Relaxed crystal structures

NaLa2TaO6 (P21/c), relaxed in HSE06:
{"group": "P2_1/c", "cell": {"a": 5.682, "b": 5.972, "c": 9.906, "beta": 124.03}, "sites": [["Na", "2a", 0, 0, 0], ["La", "4e", 0.2256, 0.0584, 0.7441], ["Ta", "2d", 0.5, 0, 0.5], ["O", "4e", 0.1645, 0.176, 0.4483], ["O", "4e", 0.2564, 0.7257, 0.425], ["O", "4e", 0.3968, 0.0575, 0.2752]]}

La2ZnTiO6 (P21/c), relaxed in PBEsol:
{"group": "P2_1/c", "cell": {"a": 5.529, "b": 5.618, "c": 9.587, "beta": 125.18}, "sites": [["La", "4e", 0.2582, 0.0433, 0.7491], ["Zn", "2a", 0, 0, 0], ["Ti", "2d", 0.5, 0, 0.5], ["O", "4e", 0.1744, 0.0226, 0.2586], ["O", "4e", 0.2617, 0.7, 0.0433], ["O", "4e", 0.3473, 0.2175, 0.0464]]}

La3ScO6 (R-3), relaxed in HSE06:
{"group": "R-3", "cell": {"a": 9.97, "c": 11.439}, "sites": [["La", "18f", 0.0404, 0.2666, 0.2052], ["Sc", "3a", 0, 0, 0], ["Sc", "3b", 0, 0, 0.5], ["O", "18f", 0.027, 0.1812, 0.8859], ["O", "18f", 0.0312, 0.2033, 0.4059]]}

CaLa2TiO6 (P21/c), relaxed in HSE06:
{"group": "P2_1/c", "cell": {"a": 5.658, "b": 5.871, "c": 9.935, "beta": 125.01}, "sites": [["Ca", "2a", 0, 0, 0], ["La", "4e", 0.2332, 0.052, 0.7478], ["Ti", "2d", 0.5, 0, 0.5], ["O", "4e", 0.1685, 0.1817, 0.4477], ["O", "4e", 0.2573, 0.7217, 0.4355], ["O", "4e", 0.3808, 0.0449, 0.272]]}
